Relaxed structures from a DFT study of interstitial H near the interface of Al2O3 on 4H-SiC(0001)

They can include metastable forms and reference structures, such as a clean host or a free molecule. Learned potentials proposed many of the starting structures, and made any amorphous part.

A periodic cell (Al50C75H5O81Si75, net moment 1 μB), relaxed in r2SCAN:
286
Lattice="11.0974 0 0 -0.4268 11.0892 0 0.2194 0.2714 24.2736" pbc="T T T"
C 8.17 0.78 0.101
C 5.578 9.608 0.148
C 10.311 3.06 0.212
C 7.3 3.725 0.205
C 4.267 4.41 0.152
C 6.473 6.633 0.205
C 3.416 7.486 0.238
C 0.424 8.182 0.19
C 8.671 8.894 0.235
C 2.573 10.453 0.247
C 0.041 0.074 0.271
C 5.162 1.495 0.29
C 2.195 2.316 0.35
C 1.277 5.209 0.354
C 9.445 5.958 0.418
Si 4.724 6.159 0.732
Si 6.48 0.245 0.771
Si 8.593 2.501 0.78
Si 5.594 3.247 0.827
Si 1.691 6.986 0.833
Si 6.888 8.383 0.755
Si 0.855 9.88 0.849
Si 8.986 10.664 0.839
Si 3.472 1.053 0.944
Si 0.443 1.821 0.872
Si 7.716 5.429 0.892
Si 3.912 9.186 0.851
Si 2.624 4.032 0.985
Si 10.691 4.719 1.041
Si 9.902 7.678 0.976
C 6.471 0.281 2.686
C 8.588 2.504 2.718
C 5.589 3.246 2.739
C 4.72 6.19 2.665
C 1.736 6.933 2.737
C 6.912 8.423 2.671
C 3.88 9.184 2.737
C 0.892 9.916 2.737
C 9.012 10.651 2.742
C 3.449 1.048 2.785
C 0.477 1.787 2.769
C 2.606 4.003 2.834
C 7.719 5.453 2.782
C 9.873 7.688 2.833
C 10.705 4.722 2.874
Si 5.205 7.9 3.279
Si 2.142 8.662 3.337
Si 4.342 10.925 3.335
Si 1.743 0.54 3.396
Si 9.857 1.286 3.386
Si 6.881 2.008 3.355
Si 3.9 2.768 3.423
Si 8.984 4.217 3.427
Si 6.005 4.974 3.378
Si 3.036 5.739 3.393
Si 8.15 7.187 3.399
Si 10.288 9.425 3.407
Si 7.306 10.143 3.354
Si 0.898 3.493 3.453
Si 0.051 6.459 3.452
C 5.206 7.896 5.177
C 2.14 8.658 5.223
C 4.329 10.927 5.216
C 1.753 0.536 5.293
C 9.861 1.285 5.29
C 6.873 2.008 5.271
C 3.89 2.755 5.311
C 0.903 3.493 5.33
C 8.996 4.231 5.316
C 6.006 4.978 5.285
C 3.037 5.728 5.296
C 0.055 6.457 5.333
C 8.15 7.199 5.298
C 10.295 9.425 5.301
C 7.3 10.144 5.265
Si 3.897 9.155 5.455
Si 6.45 0.28 5.91
Si 3.46 1.023 5.922
Si 0.473 1.766 5.933
Si 8.571 2.506 5.925
Si 5.602 3.249 5.919
Si 2.613 3.996 5.934
Si 10.711 4.727 5.944
Si 7.716 5.474 5.925
Si 4.739 6.218 5.921
Si 1.765 6.951 5.944
Si 9.863 7.696 5.93
Si 6.866 8.43 5.915
Si 0.909 9.904 5.929
Si 9.004 10.648 5.916
H 3.904 9.15 7.096
C 6.432 0.275 7.808
C 3.463 1.019 7.816
C 0.478 1.764 7.819
C 8.567 2.508 7.815
C 5.605 3.258 7.81
C 2.614 3.995 7.822
C 10.714 4.727 7.827
C 7.727 5.481 7.81
C 4.738 6.232 7.824
C 1.769 6.951 7.84
C 9.862 7.699 7.811
C 6.85 8.433 7.819
C 0.919 9.894 7.824
C 9.001 10.648 7.805
C 3.882 9.168 8.231
Si 8.134 0.78 8.443
Si 5.171 1.527 8.439
Si 2.191 2.267 8.449
Si 10.28 2.992 8.439
Si 4.325 4.491 8.446
Si 9.434 5.978 8.449
Si 8.57 8.921 8.448
Si 10.719 11.121 8.44
Si 7.307 3.769 8.458
Si 1.327 5.218 8.464
Si 6.452 6.703 8.474
Si 0.475 8.17 8.466
Si 3.454 7.405 8.572
Si 5.628 9.667 8.572
Si 2.578 10.431 8.559
C 8.115 0.778 10.342
C 5.169 1.539 10.317
C 10.268 2.979 10.321
C 4.326 4.48 10.344
C 9.454 5.993 10.321
C 8.571 8.928 10.331
C 10.719 11.109 10.326
C 2.193 2.279 10.362
C 7.317 3.789 10.374
C 1.323 5.2 10.371
C 6.462 6.698 10.368
C 0.485 8.158 10.367
C 2.583 10.438 10.449
C 3.45 7.405 10.459
C 5.611 9.66 10.465
Si 0.47 1.756 10.909
Si 8.552 2.498 10.903
Si 5.617 3.259 10.933
Si 10.687 4.718 10.948
Si 8.99 10.65 10.92
Si 6.413 0.306 11.027
Si 3.476 1.075 10.998
Si 2.619 4.001 10.957
Si 7.787 5.528 11.046
Si 4.772 6.191 11.006
Si 1.736 6.902 11.017
Si 9.856 7.713 10.974
Si 6.883 8.412 11.046
Si 3.875 9.162 11.013
Si 0.887 9.88 10.994
H 0.505 1.707 12.384
O 10.586 4.66 12.532
H 4.78 6.121 12.496
O 8.425 2.438 12.563
O 5.603 3.204 12.605
O 2.768 4.025 12.639
O 9.747 7.881 12.629
O 6.92 8.252 12.64
O 0.851 9.666 12.636
O 9.065 10.732 12.555
O 6.186 0.409 12.661
O 3.626 1.181 12.671
O 8.022 5.668 12.682
O 1.787 6.854 12.681
O 3.755 9.27 12.668
Al 4.239 10.858 13.513
Al 4.012 2.924 13.576
Al 8.135 7.407 13.584
Al 6.895 2.338 13.748
Al 9.335 4.122 13.653
Al 1.988 8.487 13.718
Al 10.174 9.429 13.71
Al 9.565 1.05 13.761
Al 2.535 5.44 13.941
O 10.317 2.632 14.128
O 10.484 11.126 14.418
O 7.967 1.025 14.621
O 7.726 3.757 14.598
O 8.706 8.9 14.632
O 2.694 10.167 14.629
O 5.128 1.957 14.651
O 3.926 4.412 14.737
O 2.875 7.102 14.747
O 0.456 8.735 14.806
O 2.026 1.716 14.895
Al 1.092 11.095 14.895
O 1.253 4.574 14.968
O 9.75 5.241 15.048
Al 0.689 2.829 15.055
O 5.143 10.474 15.155
O 7.611 6.815 15.251
Al 7.923 5.128 15.733
Al 6.685 11.184 15.792
Al 0.12 5.51 15.984
Al 3.815 9.625 16.083
Al 8.136 8.38 16.23
Al 4.737 1.386 16.26
Al 4.439 4.411 16.421
Al 2.841 7.174 16.504
O 10.934 2.401 16.624
Al 0.365 8.617 16.628
O 0.576 10.694 16.627
O 0.978 6.89 16.659
O 6.23 4.396 16.759
O 4.528 8.011 16.828
O 6.396 1.385 16.903
O 2.309 8.894 16.873
O 7.361 10.011 16.904
O 3.465 11.133 17.044
O 4.055 2.791 17.139
O 9.691 8.449 17.163
O 8.879 5.068 17.317
O 3.254 5.545 17.274
Al 0.216 0.965 17.566
O 0.331 4.707 17.637
Al 6.839 2.955 17.692
Al 10.021 3.577 17.745
O 7.279 7.445 17.722
Al 1.907 10.466 17.864
O 8.516 2.632 18.088
Al 5.618 7.778 18.212
O 1.833 1.13 18.371
Al 1.864 5.186 18.404
Al 8.638 6.482 18.358
O 9.64 11.223 18.535
Al 3.275 2.134 18.578
O 0.569 9.068 18.612
Al 7.111 10.31 18.686
O 5.529 9.487 18.882
Al 9.888 9.077 18.982
O 10.627 2.606 19.212
O 2.374 3.576 19.199
Al 9.135 1.463 19.391
O 6.151 3.459 19.353
O 9.818 7.237 19.425
O 2.66 10.037 19.376
O 4.593 1.194 19.468
O 5.349 6.455 19.515
O 7.357 0.811 19.552
O 8.173 9.291 19.609
O 1.68 6.445 19.679
Al 4.291 10.475 19.661
O 8.125 5.507 19.761
Al 1.773 8.416 19.817
Al 6.464 5.114 19.938
Al 1.006 2.836 20.089
Al 5.915 2.042 20.445
O 3.395 8.145 20.556
Al 9.424 6.275 20.919
O 10.204 9.707 20.923
O 1.507 1.365 21.017
Al 4.411 6.896 21.059
O 9.611 1.169 21.185
O 0.66 4.174 21.166
Al 1.491 5.803 21.417
Al 8.52 9.18 21.399
O 4.517 10.332 21.424
Al 11.146 0.266 21.468
O 1.362 9.052 21.509
O 4.414 2.553 21.59
O 3.408 5.469 21.588
O 11.01 6.826 21.734
O 8.281 7.392 21.711
O 7.196 2.334 21.784
O 6.438 5.14 21.776
O 5.727 7.878 21.841
O 9.239 4.678 22.009
Al 3.023 9.33 22.007
O 7.278 10.359 21.954
Al 2.97 1.441 22.099
Al 8.26 0.944 22.366
Al 7.647 3.949 22.513
Al -0.005 8.498 22.521
Al 5.76 9.599 22.46
Al 3.926 4.058 22.596
Al 6.879 6.779 22.555
Al 10.835 4.181 22.72
O 2.732 10.954 22.996
O 0.371 0.38 23.121
O 2.581 2.816 23.149
O 3.5 8.012 23.078
O 9.381 9.148 23.097
O 1.219 5.232 23.203
H 5.359 1.768 23.47
H 9.716 6.275 23.604

A periodic cell (Al50C75H5O81Si75, charge +1), relaxed in r2SCAN:
286
Lattice="11.0974 0 0 -0.4268 11.0892 0 0.2194 0.2714 24.2736" pbc="T T T"
C 8.167 0.784 0.117
C 10.317 3.068 0.218
C 7.305 3.734 0.207
C 4.272 4.429 0.179
C 6.473 6.644 0.221
C 0.428 8.197 0.205
C 5.575 9.617 0.175
C 0.047 0.08 0.289
C 5.164 1.505 0.311
C 3.419 7.505 0.282
C 8.666 8.902 0.255
C 2.578 10.468 0.28
C 2.206 2.328 0.385
C 1.283 5.226 0.378
C 9.451 5.968 0.42
Si 6.476 0.253 0.794
Si 8.596 2.507 0.782
Si 5.6 3.257 0.832
Si 4.73 6.179 0.754
Si 6.881 8.39 0.779
Si 8.989 10.672 0.847
Si 0.448 1.829 0.879
Si 7.722 5.436 0.889
Si 1.692 7.007 0.859
Si 3.913 9.201 0.894
Si 0.863 9.888 0.875
Si 3.482 1.061 0.98
Si 2.631 4.051 1.006
Si 10.693 4.727 1.043
Si 9.902 7.689 0.977
C 6.46 0.285 2.721
C 8.591 2.509 2.721
C 5.596 3.256 2.746
C 4.733 6.22 2.716
C 6.9 8.43 2.706
C 3.464 1.05 2.826
C 0.484 1.796 2.777
C 7.727 5.46 2.78
C 1.74 6.962 2.786
C 9.87 7.697 2.835
C 3.882 9.196 2.775
C 0.903 9.918 2.772
C 9.015 10.658 2.751
C 2.615 4.033 2.875
C 10.708 4.729 2.878
Si 5.185 7.949 3.344
Si 1.747 0.55 3.413
Si 9.86 1.292 3.389
Si 6.886 2.013 3.36
Si 3.911 2.775 3.433
Si 8.987 4.219 3.425
Si 6.021 4.977 3.369
Si 3.047 5.776 3.388
Si 0.038 6.466 3.445
Si 8.15 7.194 3.397
Si 2.176 8.694 3.399
Si 10.288 9.432 3.411
Si 7.309 10.154 3.37
Si 4.337 10.902 3.409
Si 0.896 3.5 3.458
C 1.751 0.545 5.305
C 9.859 1.287 5.293
C 6.875 2.012 5.272
C 3.901 2.752 5.316
C 0.893 3.488 5.333
C 9.003 4.225 5.314
C 6.042 4.961 5.272
C 3.018 5.698 5.348
C 0.011 6.454 5.323
C 8.142 7.197 5.294
C 5.175 7.941 5.26
C 2.175 8.68 5.297
C 10.288 9.427 5.302
C 7.303 10.152 5.274
C 4.32 10.886 5.298
Si 6.453 0.29 5.916
Si 3.464 1.022 5.931
Si 0.463 1.761 5.942
Si 8.572 2.504 5.931
Si 5.612 3.241 5.926
Si 2.594 3.925 5.949
Si 7.746 5.469 5.928
Si 4.893 6.232 5.915
Si 1.641 7.021 5.938
Si 9.836 7.709 5.932
Si 6.882 8.441 5.921
Si 3.89 9.166 5.928
Si 0.892 9.919 5.936
Si 9.003 10.654 5.922
Si 10.704 4.718 5.952
H 3.164 6.062 6.391
C 6.444 0.289 7.8
C 3.462 1.036 7.811
C 0.477 1.769 7.823
C 8.569 2.511 7.817
C 5.612 3.26 7.807
C 2.613 3.992 7.822
C 10.711 4.727 7.828
C 7.734 5.479 7.806
C 4.753 6.217 7.798
C 1.75 6.946 7.814
C 9.858 7.701 7.806
C 6.869 8.431 7.807
C 3.887 9.17 7.816
C 0.904 9.9 7.816
C 9.003 10.654 7.806
Si 8.137 0.783 8.447
Si 5.175 1.53 8.434
Si 10.278 2.992 8.448
Si 4.332 4.48 8.446
Si 8.574 8.931 8.449
Si 10.717 11.127 8.446
Si 2.188 2.262 8.46
Si 7.312 3.769 8.465
Si 1.319 5.213 8.465
Si 9.436 5.981 8.454
Si 6.468 6.707 8.467
Si 3.465 7.456 8.461
Si 0.462 8.179 8.462
Si 5.596 9.659 8.466
Si 2.606 10.408 8.46
C 8.116 0.778 10.339
C 5.174 1.547 10.301
C 10.268 2.982 10.326
C 4.325 4.484 10.335
C 9.453 5.997 10.32
C 6.462 6.699 10.346
C 3.452 7.436 10.349
C 0.479 8.158 10.348
C 8.569 8.934 10.323
C 10.724 11.112 10.326
C 2.196 2.274 10.363
C 7.318 3.793 10.376
C 1.326 5.201 10.362
C 5.582 9.649 10.366
C 2.607 10.417 10.36
Si 0.472 1.757 10.916
Si 8.55 2.499 10.91
Si 5.618 3.261 10.935
Si 8.993 10.653 10.921
Si 6.402 0.289 10.987
Si 3.487 1.059 10.968
Si 2.622 3.998 10.956
Si 10.686 4.723 10.951
Si 7.783 5.536 11.045
Si 4.76 6.214 10.953
Si 1.747 6.915 10.973
Si 9.852 7.718 10.972
Si 6.87 8.421 11.007
Si 3.875 9.161 10.966
Si 0.904 9.878 10.961
H 0.506 1.713 12.389
H 4.726 6.191 12.443
O 10.583 4.673 12.533
O 6.177 0.336 12.614
O 3.629 1.145 12.641
O 8.427 2.444 12.567
O 5.599 3.192 12.603
O 2.77 4.015 12.633
O 1.831 6.869 12.632
O 9.745 7.897 12.622
O 6.905 8.285 12.603
O 3.756 9.247 12.615
O 0.886 9.676 12.601
O 9.069 10.738 12.553
O 8 5.704 12.672
Al 4.25 10.82 13.486
Al 3.996 2.894 13.58
Al 8.111 7.435 13.57
Al 9.356 4.122 13.672
Al 2 8.485 13.689
Al 10.172 9.439 13.704
Al 9.568 1.054 13.762
Al 6.902 2.371 13.767
Al 2.552 5.429 13.939
O 10.327 2.633 14.135
O 10.501 11.134 14.402
O 7.962 1.034 14.61
O 5.141 1.948 14.641
O 7.738 3.779 14.595
O 8.695 8.92 14.62
O 2.714 10.153 14.598
O 3.931 4.399 14.732
O 2.874 7.093 14.73
O 0.464 8.745 14.779
O 2.053 1.721 14.861
Al 1.113 11.094 14.874
O 1.26 4.572 14.96
Al 0.707 2.826 15.056
O 9.759 5.249 15.053
O 5.159 10.454 15.133
O 7.615 6.83 15.242
Al 7.932 5.147 15.736
Al 6.687 11.181 15.781
Al 0.133 5.511 15.983
Al 3.828 9.621 16.069
Al 8.146 8.391 16.226
Al 4.744 1.392 16.256
Al 4.444 4.411 16.419
Al 2.844 7.173 16.491
O 10.963 2.399 16.63
O 0.981 6.898 16.644
Al 0.376 8.624 16.606
O 0.596 10.699 16.61
O 6.237 4.395 16.756
O 4.535 8.01 16.821
O 2.314 8.895 16.848
O 6.404 1.385 16.896
O 7.368 10.018 16.903
O 3.475 11.131 17.023
O 4.057 2.791 17.138
O 9.705 8.467 17.151
O 8.883 5.069 17.32
O 3.258 5.546 17.267
Al 0.237 0.957 17.566
O 0.342 4.712 17.636
Al 6.854 2.955 17.688
Al 10.037 3.577 17.749
O 7.294 7.45 17.719
Al 1.924 10.457 17.854
O 8.532 2.625 18.083
Al 5.63 7.783 18.201
O 1.849 1.116 18.38
Al 1.875 5.185 18.406
Al 8.647 6.482 18.362
O 9.663 11.225 18.545
Al 3.282 2.133 18.581
O 0.581 9.08 18.615
Al 7.119 10.316 18.685
O 5.542 9.484 18.89
Al 9.898 9.084 18.972
O 10.635 2.619 19.23
O 2.381 3.574 19.203
Al 9.151 1.465 19.397
O 6.165 3.461 19.353
O 9.825 7.247 19.424
O 2.695 10.007 19.351
O 4.601 1.195 19.476
O 5.36 6.459 19.509
O 7.368 0.816 19.558
O 8.187 9.305 19.613
O 1.692 6.447 19.68
Al 4.308 10.477 19.668
O 8.136 5.512 19.769
Al 1.782 8.427 19.826
Al 6.476 5.116 19.937
Al 1.016 2.843 20.105
Al 5.927 2.046 20.446
O 3.38 8.134 20.607
Al 9.435 6.289 20.921
O 1.52 1.373 21.041
Al 4.426 6.891 21.045
O 10.207 9.7 20.956
O 9.621 1.164 21.2
O 0.684 4.184 21.186
Al 1.508 5.818 21.422
Al 8.516 9.186 21.404
O 4.513 10.334 21.435
Al 11.16 0.265 21.483
O 1.368 9.098 21.518
O 4.425 2.562 21.605
O 3.423 5.476 21.603
O 11.025 6.845 21.739
O 8.283 7.397 21.717
O 7.205 2.339 21.792
O 6.443 5.144 21.781
O 5.723 7.878 21.855
O 9.252 4.689 22.017
Al 3.027 9.335 22.034
O 7.27 10.359 21.969
Al 2.987 1.447 22.122
Al 8.261 0.942 22.372
Al 7.658 3.956 22.51
Al -0.008 8.53 22.514
Al 5.752 9.6 22.478
Al 3.94 4.068 22.61
Al 6.88 6.783 22.561
Al 10.847 4.198 22.726
O 2.757 10.965 23.035
O 0.39 0.357 23.14
O 3.512 8.049 23.132
O 9.366 9.151 23.119
O 2.609 2.82 23.186
O 1.232 5.253 23.224
H 5.356 1.768 23.491
H 9.727 6.285 23.607

A periodic cell (Al50C75H5O81Si75, charge +1), relaxed in r2SCAN:
286
Lattice="11.0974 0 0 -0.4268 11.0892 0 0.2194 0.2714 24.2736" pbc="T T T"
C 8.172 0.785 0.122
C 10.321 3.068 0.223
C 7.31 3.734 0.21
C 4.277 4.426 0.172
C 6.48 6.644 0.22
C 0.432 8.197 0.204
C 5.58 9.617 0.177
C 0.052 0.079 0.293
C 5.169 1.504 0.312
C 3.424 7.503 0.278
C 8.672 8.902 0.259
C 2.582 10.466 0.281
C 2.208 2.324 0.375
C 1.287 5.224 0.374
C 9.458 5.968 0.424
Si 6.48 0.254 0.798
Si 8.602 2.508 0.786
Si 5.604 3.257 0.83
Si 4.736 6.177 0.751
Si 6.888 8.39 0.779
Si 0.453 1.829 0.881
Si 7.729 5.437 0.89
Si 1.696 7.006 0.858
Si 3.917 9.2 0.892
Si 0.868 9.886 0.879
Si 8.995 10.672 0.852
Si 3.486 1.061 0.979
Si 2.633 4.043 0.994
Si 10.701 4.728 1.048
Si 9.911 7.689 0.982
C 6.465 0.288 2.725
C 8.597 2.512 2.726
C 5.599 3.255 2.744
C 4.735 6.217 2.706
C 6.907 8.432 2.707
C 3.469 1.05 2.827
C 0.489 1.795 2.78
C 2.615 4.015 2.846
C 7.735 5.462 2.782
C 1.746 6.96 2.773
C 9.88 7.697 2.841
C 3.885 9.199 2.772
C 0.911 9.917 2.776
C 9.021 10.66 2.755
C 10.716 4.732 2.883
Si 5.187 7.953 3.327
Si 1.752 0.55 3.417
Si 9.866 1.295 3.393
Si 6.891 2.018 3.362
Si 3.91 2.779 3.43
Si 8.997 4.223 3.428
Si 6.026 4.977 3.356
Si 3.037 5.75 3.392
Si 8.16 7.196 3.398
Si 2.182 8.685 3.406
Si 10.296 9.433 3.415
Si 7.316 10.158 3.371
Si 4.341 10.904 3.41
Si 0.907 3.502 3.458
Si 0.057 6.469 3.458
C 1.756 0.55 5.309
C 9.868 1.297 5.297
C 6.879 2.025 5.279
C 3.901 2.769 5.318
C 0.914 3.506 5.34
C 9.011 4.237 5.319
C 6.041 4.974 5.273
C 3.054 5.739 5.305
C 0.06 6.465 5.34
C 8.158 7.204 5.296
C 5.186 7.964 5.256
C 2.186 8.684 5.306
C 10.296 9.433 5.306
C 7.31 10.161 5.277
C 4.324 10.898 5.304
Si 4.806 6.236 5.738
Si 6.458 0.299 5.917
Si 3.465 1.038 5.931
Si 0.477 1.777 5.942
Si 8.579 2.516 5.931
Si 5.608 3.252 5.926
Si 2.621 3.993 5.941
Si 7.745 5.479 5.919
Si 1.758 6.972 5.947
Si 9.867 7.707 5.929
Si 6.892 8.446 5.911
Si 3.888 9.179 5.927
Si 0.904 9.916 5.936
Si 9.012 10.662 5.921
Si 10.722 4.736 5.951
H 3.836 6.016 7.179
C 6.445 0.295 7.803
C 3.461 1.044 7.816
C 0.475 1.774 7.826
C 8.569 2.519 7.821
C 5.61 3.263 7.817
C 2.617 4.002 7.836
C 10.713 4.736 7.833
C 7.719 5.483 7.801
C 1.762 6.953 7.843
C 9.857 7.705 7.807
C 6.857 8.435 7.799
C 3.886 9.179 7.828
C 0.904 9.903 7.822
C 9.001 10.658 7.807
C 4.688 6.204 7.867
Si 8.139 0.789 8.45
Si 5.175 1.529 8.44
Si 10.279 3 8.45
Si 6.477 6.721 8.443
Si 8.574 8.933 8.446
Si 10.717 11.13 8.447
Si 2.182 2.269 8.461
Si 7.309 3.769 8.471
Si 4.321 4.425 8.514
Si 1.321 5.223 8.483
Si 9.434 5.988 8.453
Si 3.421 7.512 8.539
Si 0.46 8.18 8.464
Si 5.592 9.67 8.471
Si 2.6 10.42 8.467
C 8.114 0.783 10.343
C 5.169 1.55 10.309
C 10.264 2.986 10.329
C 9.441 6.001 10.32
C 6.438 6.703 10.318
C 8.56 8.937 10.321
C 10.72 11.114 10.33
C 2.189 2.279 10.368
C 7.31 3.795 10.384
C 4.317 4.478 10.38
C 1.319 5.206 10.384
C 3.44 7.454 10.402
C 0.469 8.161 10.355
C 5.577 9.66 10.371
C 2.601 10.423 10.369
Si 0.466 1.759 10.919
Si 8.549 2.503 10.915
Si 8.989 10.656 10.924
Si 6.402 0.298 10.995
Si 3.48 1.064 10.974
Si 5.617 3.257 10.962
Si 2.604 3.996 10.982
Si 10.673 4.727 10.957
Si 7.769 5.542 11.039
Si 4.753 6.22 10.973
Si 1.727 6.92 11.001
Si 9.842 7.722 10.974
Si 6.86 8.428 10.998
Si 3.874 9.181 10.993
Si 0.897 9.879 10.97
H 0.5 1.714 12.392
O 10.556 4.676 12.538
H 4.75 6.199 12.461
O 6.183 0.359 12.624
O 3.621 1.151 12.646
O 8.428 2.443 12.572
O 5.594 3.186 12.625
O 9.733 7.898 12.624
O 6.89 8.285 12.592
O 3.769 9.273 12.636
O 0.884 9.672 12.61
O 9.065 10.736 12.555
O 2.753 4.012 12.656
O 7.962 5.726 12.661
O 1.814 6.87 12.658
Al 4.255 10.844 13.508
Al 3.977 2.882 13.6
Al 8.094 7.437 13.567
Al 9.355 4.098 13.687
Al 1.989 8.486 13.711
Al 10.168 9.431 13.713
Al 9.569 1.043 13.768
Al 6.9 2.354 13.767
Al 2.546 5.428 13.96
O 10.332 2.621 14.14
O 10.503 11.127 14.405
O 7.964 1.028 14.616
O 5.122 1.916 14.645
O 7.733 3.771 14.597
O 8.682 8.922 14.621
O 2.707 10.158 14.612
O 3.928 4.391 14.747
O 2.876 7.093 14.743
O 0.454 8.733 14.789
O 2.057 1.73 14.861
Al 1.113 11.102 14.884
O 1.254 4.573 14.974
Al 0.707 2.828 15.067
O 9.755 5.235 15.059
O 5.164 10.442 15.142
O 7.613 6.826 15.242
Al 7.928 5.142 15.739
Al 6.689 11.175 15.789
Al 0.124 5.51 15.996
Al 3.829 9.616 16.076
Al 8.143 8.388 16.23
Al 4.745 1.388 16.274
Al 4.444 4.41 16.432
Al 2.843 7.172 16.504
O 10.962 2.398 16.635
Al 0.374 8.621 16.618
O 0.596 10.704 16.616
O 0.98 6.894 16.655
O 6.238 4.392 16.759
O 4.532 8.006 16.832
O 6.407 1.386 16.9
O 2.312 8.893 16.854
O 7.369 10.015 16.911
O 3.478 11.125 17.031
O 4.06 2.789 17.149
O 9.702 8.464 17.153
O 8.883 5.068 17.324
O 3.256 5.543 17.277
Al 0.236 0.96 17.58
O 0.339 4.71 17.647
Al 6.856 2.954 17.697
O 7.292 7.446 17.72
Al 10.036 3.575 17.756
Al 1.923 10.458 17.859
O 8.533 2.624 18.092
Al 5.629 7.78 18.21
O 1.853 1.117 18.383
Al 1.874 5.184 18.416
Al 8.646 6.481 18.366
O 9.661 11.219 18.549
Al 3.284 2.134 18.594
O 0.579 9.079 18.616
Al 7.119 10.312 18.692
O 5.542 9.482 18.893
Al 9.897 9.085 18.979
O 10.641 2.606 19.228
O 2.382 3.574 19.211
Al 9.151 1.459 19.404
O 6.166 3.46 19.358
O 9.826 7.245 19.425
O 2.691 10.01 19.357
O 4.604 1.192 19.478
O 5.36 6.457 19.516
O 7.369 0.813 19.561
O 8.185 9.3 19.618
O 1.691 6.448 19.684
Al 4.306 10.473 19.672
O 8.137 5.511 19.772
Al 1.781 8.426 19.83
Al 6.477 5.115 19.943
Al 1.016 2.84 20.111
Al 5.93 2.043 20.451
O 3.384 8.136 20.603
Al 9.438 6.289 20.925
O 1.523 1.369 21.041
O 10.208 9.7 20.954
Al 4.426 6.892 21.053
O 9.623 1.163 21.204
O 0.678 4.183 21.185
Al 1.507 5.817 21.426
Al 8.518 9.185 21.41
O 4.515 10.334 21.438
Al 11.162 0.263 21.488
O 1.369 9.094 21.52
O 4.43 2.557 21.604
O 3.423 5.474 21.603
O 11.025 6.845 21.74
O 8.287 7.396 21.719
O 7.209 2.338 21.795
O 6.445 5.143 21.784
O 5.728 7.88 21.854
O 9.252 4.689 22.02
Al 3.029 9.335 22.035
O 7.273 10.36 21.972
Al 2.991 1.442 22.121
Al 8.265 0.943 22.379
Al 7.661 3.955 22.514
Al -0.005 8.527 22.521
Al 5.756 9.6 22.481
Al 3.944 4.065 22.607
Al 6.885 6.784 22.562
Al 10.847 4.197 22.731
O 2.758 10.962 23.035
O 0.392 0.358 23.144
O 3.519 8.046 23.126
O 9.37 9.152 23.121
O 2.608 2.817 23.175
O 1.23 5.252 23.221
H 5.361 1.765 23.491
H 9.735 6.288 23.61
